Relaxed structures: In(101) on SrSnO3(001) (orthorhombic perovskite structure)

The metal film is strained to fit the substrate, and the learned potential PET-MAD placed it. DFT then relaxed the substrate's upper half and the film's two nearest planes, with the rest of the film rigid.

The interface (40 In, 48 O, 16 Sn and 16 Sr atoms), relaxed in r2SCAN+rVV10:
120
Lattice="5.7132 0 0 0 16.1325 0 0 0 32.3042" pbc="T T F"
O 4.584 0.073 5.5
O 4.584 3.951 5.5
O 4.584 8.139 5.5
O 4.584 12.017 5.5
O 2.585 6.045 6.09
O 2.585 14.111 6.09
Sr 5.703 6.045 6.175
Sr 5.703 14.111 6.175
Sr 0.027 2.012 6.402
Sr 0.027 10.078 6.402
Sn 2.982 4.079 6.592
Sn 2.982 8.012 6.593
Sn 2.982 12.145 6.592
Sn 2.982 16.078 6.593
O 2.601 2.013 6.692
O 2.601 10.079 6.692
O 1.198 4.247 7.628
O 1.197 7.845 7.628
O 1.198 12.313 7.628
O 1.197 15.911 7.628
O 3.991 4.28 8.316
O 3.99 7.815 8.317
O 3.991 12.346 8.316
O 3.99 15.881 8.317
O 5.606 2.014 8.949
O 5.606 10.08 8.949
Sn 0.018 0.004 9.339
Sn 0.018 4.025 9.338
Sn 0.018 8.07 9.339
Sn 0.018 12.091 9.338
Sr 2.989 2.015 9.396
Sr 2.68 6.046 9.419
Sr 2.989 10.081 9.396
Sr 2.68 14.113 9.419
O 0.127 6.048 9.71
O 0.127 14.114 9.71
O 1.616 0.286 10.606
O 1.616 3.747 10.606
O 1.616 8.352 10.606
O 1.616 11.813 10.606
O 4.498 0.269 11.005
O 4.499 3.752 11.013
O 4.519 8.356 11.01
O 4.509 11.808 10.993
O 3.002 6.052 11.867
O 2.989 14.11 11.89
Sr 0.117 2.004 12.242
Sr 5.585 5.978 12.208
Sn 2.903 8.058 12.214
Sr 0.161 10.096 12.166
Sn 2.894 12.091 12.207
Sr 5.587 14.17 12.216
Sn 2.87 0.007 12.252
Sn 2.868 4.032 12.264
O 2.736 2.018 12.614
O 2.741 10.073 12.573
O 1.266 7.714 13.394
O 1.25 12.416 13.408
O 1.276 4.435 13.534
O 1.285 15.731 13.541
O 4.177 4.258 13.85
O 4.157 12.268 13.837
O 4.185 15.944 13.832
O 4.142 7.866 13.891
O 0.28 1.992 14.696
O 5.631 10.078 14.762
Sn 0.166 8.081 15.02
Sr 3.047 10.116 15.001
Sr 2.847 14.125 14.95
Sr 2.925 1.955 15.09
Sr 2.857 6.028 15.105
Sn 0.136 12.093 15.071
Sn 0.088 3.974 15.226
Sn 0.096 0.01 15.261
O 5.396 13.979 15.725
O 5.514 6.217 15.758
O 1.856 8.282 16.128
O 1.897 12.002 16.086
O 1.962 3.98 16.173
O 1.967 16.07 16.233
In 5.599 6.398 18.035
In 4.979 13.625 18.038
In 4.734 3.433 18.07
In 4.841 0.496 18.167
In 1.688 9.027 18.175
In 2.049 12.216 18.217
In 1.891 3.87 18.287
In 4.696 10.397 18.33
In 2.024 15.452 18.281
In 2.885 6.536 19.266
In 1.649 1.739 20.399
In 4.564 3.603 21.318
In 1.901 11.772 21.26
In 4.696 13.403 21.288
In 4.571 0.485 21.352
In 4.974 6.937 21.423
In 1.952 8.622 21.397
In 4.784 10.182 21.354
In 1.778 14.918 21.431
In 1.707 4.877 21.521
In 0.769 0.32 24.123
In 3.626 1.934 24.123
In 0.769 3.547 24.123
In 3.626 5.16 24.123
In 0.769 6.773 24.123
In 3.626 8.387 24.123
In 0.769 10 24.123
In 3.626 11.613 24.123
In 0.769 13.226 24.123
In 3.626 14.84 24.123
In 2.488 0.32 26.823
In 5.345 1.934 26.823
In 2.488 3.547 26.823
In 5.345 5.16 26.823
In 2.488 6.773 26.823
In 5.345 8.387 26.823
In 2.488 10 26.823
In 5.345 11.613 26.823
In 2.488 13.226 26.823
In 5.345 14.84 26.823

The strained film alone (40 In atoms), relaxed in r2SCAN+rVV10:
40
Lattice="5.7132 0 0 0 16.1325 0 0 0 32.3042" pbc="T T F"
In 0.074 6.342 17.971
In 1.279 9.312 18.321
In 5.046 0.28 18.411
In 4.811 3.189 18.406
In 4.186 10.265 18.425
In 1.793 12.351 18.446
In 4.69 13.404 18.453
In 2.132 15.467 18.524
In 1.973 3.821 18.572
In 2.986 6.813 18.8
In 1.722 1.839 21.021
In 1.64 11.516 21.332
In 4.527 0.35 21.417
In 4.656 3.587 21.432
In 1.793 5.163 21.375
In 4.712 6.787 21.368
In 1.747 8.387 21.353
In 4.565 9.972 21.43
In 4.492 13.191 21.444
In 1.636 14.732 21.422
In 0.769 0.32 24.123
In 3.626 1.934 24.123
In 0.769 3.547 24.123
In 3.626 5.16 24.123
In 0.769 6.773 24.123
In 3.626 8.387 24.123
In 0.769 10 24.123
In 3.626 11.613 24.123
In 0.769 13.226 24.123
In 3.626 14.84 24.123
In 2.488 0.32 26.823
In 5.345 1.934 26.823
In 2.488 3.547 26.823
In 5.345 5.16 26.823
In 2.488 6.773 26.823
In 5.345 8.387 26.823
In 2.488 10 26.823
In 5.345 11.613 26.823
In 2.488 13.226 26.823
In 5.345 14.84 26.823

The substrate's slab alone (48 O, 16 Sn and 16 Sr atoms), relaxed in r2SCAN+rVV10:
80
Lattice="5.7132 0 0 0 16.1325 0 0 0 32.3042" pbc="T T F"
O 4.584 0.073 5.5
O 4.584 3.951 5.5
O 4.584 8.139 5.5
O 4.584 12.017 5.5
O 2.585 6.045 6.089
O 2.585 14.111 6.089
Sr 5.703 6.045 6.175
Sr 5.703 14.111 6.175
Sr 0.027 2.012 6.402
Sr 0.027 10.078 6.402
Sn 2.982 4.079 6.592
Sn 2.982 8.012 6.592
Sn 2.982 12.145 6.592
Sn 2.982 16.078 6.592
O 2.601 2.013 6.692
O 2.601 10.079 6.692
O 1.198 4.247 7.628
O 1.197 7.845 7.628
O 1.198 12.313 7.628
O 1.197 15.911 7.628
O 3.991 4.28 8.316
O 3.99 7.815 8.317
O 3.991 12.346 8.316
O 3.99 15.881 8.317
O 5.606 2.014 8.949
O 5.606 10.08 8.949
Sn 0.018 0.004 9.339
Sn 0.018 4.025 9.338
Sn 0.018 8.07 9.339
Sn 0.018 12.091 9.338
Sr 2.989 2.015 9.396
Sr 2.68 6.046 9.419
Sr 2.989 10.081 9.396
Sr 2.68 14.113 9.419
O 0.127 6.048 9.71
O 0.127 14.114 9.71
O 1.616 0.286 10.606
O 1.616 3.747 10.606
O 1.616 8.352 10.606
O 1.616 11.813 10.606
O 4.492 0.27 11.027
O 4.491 3.758 11.027
O 4.492 8.336 11.027
O 4.491 11.824 11.027
O 2.975 6.048 11.883
O 2.975 14.114 11.883
Sr 0.136 2.015 12.21
Sr 5.533 6.048 12.175
Sr 0.136 10.081 12.21
Sr 5.533 14.114 12.175
Sn 2.871 0.002 12.265
Sn 2.872 4.027 12.266
Sn 2.871 8.069 12.265
Sn 2.872 12.094 12.266
O 2.743 2.015 12.651
O 2.743 10.081 12.651
O 1.129 4.28 13.284
O 1.129 7.816 13.284
O 1.129 12.347 13.284
O 1.129 15.882 13.284
O 4.045 4.252 13.982
O 4.044 7.844 13.982
O 4.045 12.319 13.982
O 4.044 15.91 13.982
O 5.452 2.015 14.905
O 5.452 10.081 14.905
Sn 0.119 4.082 15.008
Sn 0.119 8.014 15.007
Sn 0.119 12.149 15.008
Sn 0.119 16.08 15.007
Sr 2.88 2.015 15.199
Sr 2.88 10.081 15.199
Sr 2.842 6.048 15.44
Sr 2.842 14.114 15.44
O 5.44 6.048 15.517
O 5.44 14.114 15.517
O 1.72 0.078 16.102
O 1.72 3.952 16.102
O 1.72 8.144 16.102
O 1.72 12.018 16.102

The strained film alone (40 In atoms), relaxed in r2SCAN+rVV10:
40
Lattice="5.7132 0 0 0 16.1325 0 0 0 32.3042" pbc="T T F"
In 5.577 0.813 18
In 2.721 2.426 18
In 5.577 4.039 18
In 2.721 5.653 18
In 5.577 7.266 18
In 2.721 8.879 18
In 5.577 10.492 18
In 2.721 12.106 18
In 5.577 13.719 18
In 2.721 15.332 18
In 1.609 0.815 20.773
In 4.466 2.429 20.773
In 1.609 4.042 20.773
In 4.466 5.655 20.773
In 1.609 7.268 20.773
In 4.466 8.882 20.773
In 1.609 10.495 20.773
In 4.466 12.108 20.773
In 1.609 13.721 20.773
In 4.466 15.334 20.773
In 3.361 0.814 23.53
In 0.505 2.427 23.53
In 3.361 4.041 23.53
In 0.505 5.654 23.53
In 3.361 7.267 23.53
In 0.505 8.88 23.53
In 3.361 10.493 23.53
In 0.505 12.107 23.53
In 3.361 13.72 23.53
In 0.505 15.333 23.53
In 5.081 0.814 26.229
In 2.224 2.427 26.229
In 5.081 4.041 26.229
In 2.224 5.654 26.229
In 5.081 7.267 26.229
In 2.224 8.88 26.229
In 5.081 10.493 26.229
In 2.224 12.107 26.229
In 5.081 13.72 26.229
In 2.224 15.333 26.229
